Relaxed structures: Pm-3m TbHg(110) on C2/m BaBiO3(111)

3 cells of TbHg(110) on 1 of BaBiO3(111), with [1-11] along [1-10]; the film is strained by −3.6% and −4.3% in the plane and +3.3% along its normal. The learned potential PET-MAD placed the film on the substrate, for up to three pairs of terminations. DFT then relaxed up to 6 Å on each side of the interface, with the rest of the substrate held and the rest of the film rigid, and the same atoms of each slab alone.

The interface (16 Ba, 16 Bi, 15 Hg, 48 O and 15 Tb atoms), relaxed in r2SCAN+rVV10:
110
Lattice="6.1297 0 0 0.0374 8.7178 0 0 0 50.4" pbc="T T F"
O 1.384 8.537 6.542
O 5.198 4.206 6.597
Bi 3.339 4.167 7.43
Ba 0.077 1.999 7.5
O 3.271 1.897 7.63
Ba 0.174 6.297 7.589
Bi 3.009 8.537 7.736
O 3.076 6.429 7.792
O 4.96 8.492 8.527
O 1.153 3.945 8.997
O 4.202 4.19 9.419
O 1.972 8.65 9.516
O 0.086 6.284 10.425
Bi 6.025 4.185 10.613
Ba 2.962 6.267 10.644
Bi 6.055 8.528 10.639
Ba 2.96 2.105 10.651
O 5.798 2.1 10.858
O 1.617 4.171 11.861
O 4.225 8.228 12.002
O 4.783 4.508 12.327
O 1.262 8.565 12.468
O 3.197 1.941 13.446
Ba 6.014 1.996 13.677
Bi 2.973 4.204 13.703
Ba 6.062 6.412 13.729
Bi 2.992 8.563 13.703
O 2.749 6.466 13.961
O 4.723 8.56 14.938
O 1.164 3.9 15.079
O 1.721 0.18 15.404
O 4.33 4.237 15.546
O 0.173 6.331 16.523
Ba 3.001 2.084 16.807
Bi 6.06 4.235 16.781
Ba 2.99 6.386 16.755
Bi 6.079 8.594 16.781
O 5.818 2.139 17.038
O 1.661 4.233 18.016
O 4.269 8.29 18.157
O 4.827 4.57 18.482
O 1.306 8.627 18.623
O 3.241 2.003 19.601
Ba 6.058 2.058 19.832
Bi 3.017 4.266 19.858
Ba 6.106 6.474 19.884
Bi 3.036 8.625 19.858
O 2.793 6.528 20.115
O 4.767 8.622 21.093
O 1.208 3.962 21.234
O 1.765 0.242 21.559
O 4.374 4.299 21.7
O 0.217 6.393 22.678
Bi 6.104 4.297 22.935
Ba 3.034 6.447 22.909
Bi 6.123 8.656 22.935
Ba 3.045 2.146 22.961
O 5.862 2.201 23.193
O 1.705 4.295 24.17
O 4.314 8.351 24.312
O 4.871 4.632 24.637
O 1.35 8.689 24.778
O 3.505 2.124 25.572
Ba 0.084 6.546 25.878
Ba 6.106 2.127 25.963
Bi 3.118 4.241 25.97
Bi 3.1 8.712 25.993
O 2.841 6.484 26.133
O 4.602 4.172 27.823
O 5.114 0.098 27.902
O 1.446 3.485 27.873
O 0.576 6.236 28.579
Ba 3.273 6.543 28.706
O 1.93 0.147 28.81
Bi 0.109 4.293 29.2
Ba 3.33 2.155 29.262
Bi 0.184 8.24 29.535
O 5.303 1.333 31.135
O 1.881 3.769 31.125
O 3.579 6.855 31.262
Tb 0.492 2.548 32.323
Tb 2.592 5.372 32.415
Tb 4.581 8.357 32.392
Hg 5.677 5.391 33.242
Hg 1.514 8.409 33.236
Hg 3.542 2.489 33.341
Hg 3.587 6.885 35.177
Hg 5.629 1.089 35.343
Hg 1.506 3.958 35.381
Tb 2.555 1.035 35.686
Tb 4.576 4.001 35.658
Tb 0.521 6.886 35.653
Tb 0.502 2.518 38.319
Hg 3.567 2.518 38.319
Tb 2.557 5.424 38.319
Hg 5.622 5.424 38.319
Hg 1.548 8.33 38.319
Tb 4.613 8.33 38.319
Tb 2.541 1.061 40.948
Tb 4.596 3.967 40.948
Tb 0.522 6.873 40.948
Hg 5.606 1.067 41.208
Hg 1.532 3.973 41.208
Hg 3.587 6.879 41.208
Hg 3.57 2.524 43.624
Hg 5.625 5.43 43.624
Hg 1.551 8.336 43.624
Tb 0.504 2.526 43.847
Tb 2.56 5.432 43.847
Tb 4.616 8.338 43.847

The slab of C2/m BaBiO3(111) alone (16 Ba, 16 Bi and 48 O atoms), relaxed in r2SCAN+rVV10:
80
Lattice="6.1297 0 0 0.0374 8.7178 0 0 0 38.4" pbc="T T F"
O 1.384 8.537 7.418
O 5.198 4.206 7.473
Bi 3.339 4.167 8.306
Ba 0.077 1.999 8.376
O 3.271 1.897 8.506
Ba 0.174 6.297 8.465
Bi 3.009 8.537 8.612
O 3.076 6.429 8.668
O 4.96 8.492 9.403
O 1.153 3.945 9.873
O 4.202 4.19 10.295
O 1.972 8.65 10.392
O 0.086 6.284 11.301
Ba 2.96 2.105 11.527
Bi 6.025 4.185 11.489
Ba 2.962 6.267 11.52
Bi 6.055 8.528 11.515
O 5.798 2.1 11.734
O 1.617 4.171 12.737
O 4.225 8.228 12.878
O 4.783 4.508 13.203
O 1.262 8.565 13.344
O 3.197 1.941 14.322
Ba 6.014 1.996 14.553
Bi 2.973 4.204 14.579
Ba 6.062 6.412 14.605
Bi 2.992 8.563 14.579
O 2.749 6.466 14.837
O 4.723 8.56 15.814
O 1.164 3.9 15.956
O 1.721 0.18 16.28
O 4.33 4.237 16.422
O 0.173 6.331 17.399
Ba 2.99 6.386 17.631
Ba 3.001 2.084 17.683
Bi 6.06 4.235 17.657
Bi 6.079 8.594 17.657
O 5.818 2.139 17.914
O 1.661 4.233 18.892
O 4.269 8.29 19.033
O 4.827 4.57 19.358
O 1.306 8.627 19.499
O 3.241 2.003 20.477
Ba 6.058 2.058 20.708
Bi 3.017 4.266 20.734
Bi 3.036 8.625 20.734
Ba 6.106 6.474 20.76
O 2.793 6.528 20.991
O 4.767 8.622 21.969
O 1.208 3.962 22.11
O 1.765 0.242 22.435
O 4.374 4.299 22.576
O 0.217 6.393 23.554
Ba 3.045 2.146 23.837
Bi 6.104 4.297 23.811
Ba 3.034 6.447 23.785
Bi 6.123 8.656 23.811
O 5.862 2.201 24.069
O 1.705 4.295 25.046
O 4.314 8.351 25.188
O 4.871 4.632 25.513
O 1.35 8.689 25.654
O 3.261 2.045 26.661
Ba 6.091 2.037 26.867
Bi 3.031 4.333 26.869
Ba 6.131 6.591 26.874
Bi 3.068 8.673 26.897
O 2.888 6.564 27.079
O 1.017 4.209 28.005
O 4.888 8.668 28.108
O 1.766 0.178 28.512
O 4.137 4.371 29.008
O 6.027 6.431 29.675
O 5.801 2.232 29.814
Bi 6.082 4.32 29.775
Ba 2.787 6.567 29.905
Ba 2.844 2.143 29.971
Bi 5.758 8.69 30.09
O 3.891 8.658 30.907
O 1.564 4.316 30.974

The strained slab of Pm-3m TbHg(110) alone (15 Hg and 15 Tb atoms), relaxed in r2SCAN+rVV10:
30
Lattice="6.1297 0 0 0.0374 8.7178 0 0 0 25.6" pbc="T T F"
Tb 0.494 2.487 7.358
Tb 2.549 5.393 7.356
Tb 4.606 8.3 7.356
Hg 3.559 2.487 7.566
Hg 5.614 5.393 7.567
Hg 1.54 8.298 7.566
Hg 5.594 1.031 9.978
Hg 1.519 3.937 9.978
Hg 3.577 6.843 9.975
Tb 2.529 1.031 10.159
Tb 4.584 3.937 10.16
Tb 0.512 6.843 10.16
Tb 0.492 2.487 12.791
Hg 3.557 2.487 12.791
Tb 2.548 5.393 12.791
Hg 5.612 5.393 12.791
Hg 1.539 8.299 12.791
Tb 4.603 8.299 12.791
Tb 2.531 1.03 15.421
Tb 4.586 3.936 15.421
Tb 0.513 6.842 15.421
Hg 5.596 1.036 15.681
Hg 1.522 3.941 15.681
Hg 3.577 6.847 15.681
Hg 3.56 2.493 18.097
Hg 5.616 5.399 18.097
Hg 1.542 8.305 18.097
Tb 0.495 2.495 18.319
Tb 2.55 5.401 18.319
Tb 4.606 8.306 18.319

The interface (16 Ba, 16 Bi, 15 Hg, 48 O and 15 Tb atoms), relaxed in r2SCAN+rVV10:
110
Lattice="6.1297 0 0 0.0374 8.7178 0 0 0 51.2" pbc="T T F"
O 1.427 4.092 6.835
O 4.74 4.223 7.029
Ba 6.054 2.254 7.952
Bi 3.014 4.151 8.052
Ba 0.032 6.036 8.063
Bi 3.045 8.529 8.114
O 3.19 2.045 8.36
O 2.83 6.242 8.439
O 4.965 8.451 8.902
O 1.217 3.911 9.556
O 4.282 4.214 9.927
O 1.943 8.624 9.894
O 0.09 6.272 10.924
Ba 2.95 2.059 11.136
Ba 2.949 6.283 11.14
Bi 6.07 8.513 11.073
Bi 6.023 4.182 11.165
O 5.821 2.095 11.34
O 1.617 4.171 12.371
O 4.225 8.228 12.512
O 4.783 4.508 12.837
O 1.262 8.565 12.978
O 3.197 1.941 13.956
Ba 6.014 1.996 14.187
Bi 2.973 4.204 14.213
Ba 6.062 6.412 14.239
Bi 2.992 8.563 14.213
O 2.749 6.466 14.47
O 4.723 8.56 15.448
O 1.164 3.9 15.589
O 1.721 0.18 15.914
O 4.33 4.237 16.056
O 0.173 6.331 17.033
Ba 3.001 2.084 17.317
Bi 6.06 4.235 17.291
Ba 2.99 6.386 17.264
Bi 6.079 8.594 17.291
O 5.818 2.139 17.548
O 1.661 4.233 18.525
O 4.269 8.29 18.667
O 4.827 4.57 18.992
O 1.306 8.627 19.133
O 3.241 2.003 20.111
Ba 6.058 2.058 20.342
Bi 3.017 4.266 20.368
Ba 6.106 6.474 20.394
Bi 3.036 8.625 20.368
O 2.793 6.528 20.625
O 4.767 8.622 21.603
O 1.208 3.962 21.744
O 1.765 0.242 22.069
O 4.374 4.299 22.21
O 0.217 6.393 23.188
Bi 6.104 4.297 23.445
Ba 3.034 6.447 23.419
Bi 6.123 8.656 23.445
Ba 3.045 2.146 23.471
O 5.862 2.201 23.703
O 1.705 4.295 24.68
O 4.314 8.351 24.821
O 4.871 4.632 25.146
O 1.35 8.689 25.288
O 3.244 2.129 26.176
Ba 0.045 6.568 26.425
Ba 6.064 2.091 26.511
Bi 3.029 4.304 26.485
Bi 3.054 8.706 26.526
O 2.637 6.447 26.745
O 1.095 3.983 28.045
O 1.251 0.431 28.364
O 4.38 0.322 28.817
O 4.259 4.277 28.918
O 5.935 6.629 29.041
Ba 3.1 6.679 29.304
Ba 2.802 2.2 29.601
Bi 6.121 4.556 29.742
Bi 6.108 8.658 29.902
O 0.04 2.352 30.65
O 2.293 6.689 31.838
O 3.693 1.087 31.871
Tb 5.336 2.23 32.563
Tb 1.202 5.421 33.06
Tb 3.152 8.207 33.079
Hg 4.358 5.068 33.639
Hg 2.163 2.542 33.712
Hg 0.078 8.229 33.798
Hg 4.207 1.024 35.758
Hg 2.044 6.708 35.828
Tb 1.157 0.967 36.138
Hg 0.117 3.924 36.138
Tb 3.209 3.856 36.173
Tb 5.093 6.808 36.174
Hg 2.115 2.405 38.836
Tb 5.18 2.405 38.836
Tb 1.106 5.311 38.836
Hg 4.171 5.311 38.836
Hg 0.097 8.217 38.836
Tb 3.161 8.217 38.836
Tb 1.089 0.948 41.465
Tb 3.145 3.853 41.465
Tb 5.2 6.759 41.465
Hg 4.154 0.953 41.726
Hg 0.08 3.859 41.726
Hg 2.135 6.765 41.726
Hg 2.118 2.411 44.142
Hg 4.174 5.317 44.142
Hg 0.1 8.223 44.142
Tb 5.183 2.412 44.364
Tb 1.108 5.318 44.364
Tb 3.164 8.224 44.364

The slab of C2/m BaBiO3(111) alone (16 Ba, 16 Bi and 48 O atoms), relaxed in r2SCAN+rVV10:
80
Lattice="6.1297 0 0 0.0374 8.7178 0 0 0 38.4" pbc="T T F"
O 1.427 4.092 7.204
O 4.74 4.223 7.399
Ba 6.054 2.254 8.322
Bi 3.014 4.151 8.421
Ba 0.032 6.036 8.432
Bi 3.045 8.529 8.484
O 3.19 2.045 8.729
O 2.83 6.242 8.808
O 4.965 8.451 9.271
O 1.217 3.911 9.926
O 4.282 4.214 10.296
O 1.943 8.624 10.264
O 0.09 6.272 11.294
Bi 6.07 8.513 11.443
Ba 2.95 2.059 11.506
Bi 6.023 4.182 11.535
Ba 2.949 6.283 11.509
O 5.821 2.095 11.71
O 1.617 4.171 12.741
O 4.225 8.228 12.882
O 4.783 4.508 13.207
O 1.262 8.565 13.348
O 3.197 1.941 14.325
Ba 6.014 1.996 14.557
Bi 2.973 4.204 14.583
Ba 6.062 6.412 14.609
Bi 2.992 8.563 14.583
O 2.749 6.466 14.84
O 4.723 8.56 15.818
O 1.164 3.9 15.959
O 1.721 0.18 16.284
O 4.33 4.237 16.425
O 0.173 6.331 17.403
Ba 2.99 6.386 17.634
Ba 3.001 2.084 17.686
Bi 6.06 4.235 17.66
Bi 6.079 8.594 17.66
O 5.818 2.139 17.918
O 1.661 4.233 18.895
O 4.269 8.29 19.036
O 4.827 4.57 19.362
O 1.306 8.627 19.503
O 3.241 2.003 20.48
Ba 6.058 2.058 20.712
Bi 3.017 4.266 20.738
Bi 3.036 8.625 20.738
Ba 6.106 6.474 20.764
O 2.793 6.528 20.995
O 4.767 8.622 21.973
O 1.208 3.962 22.114
O 1.765 0.242 22.439
O 4.374 4.299 22.58
O 0.217 6.393 23.558
Ba 3.045 2.146 23.841
Bi 6.104 4.297 23.815
Ba 3.034 6.447 23.789
Bi 6.123 8.656 23.815
O 5.862 2.201 24.072
O 1.705 4.295 25.05
O 4.314 8.351 25.191
O 4.871 4.632 25.516
O 1.35 8.689 25.657
O 3.23 2.048 26.697
Ba 6.095 2.075 26.892
Bi 3.012 4.345 26.939
Ba 6.137 6.583 26.892
Bi 3.068 8.673 26.857
O 2.885 6.574 27.092
O 1.026 4.245 28.132
O 4.788 8.646 28.116
O 1.69 0.187 28.465
O 4.141 4.403 29.156
O 5.89 2.097 29.648
O 0.118 6.611 29.593
Bi 6.064 4.33 29.913
Ba 2.96 6.819 29.939
Ba 3.021 1.891 30.027
Bi 6.096 8.71 29.991
O 4.363 8.651 30.997
O 1.508 0.051 31.204
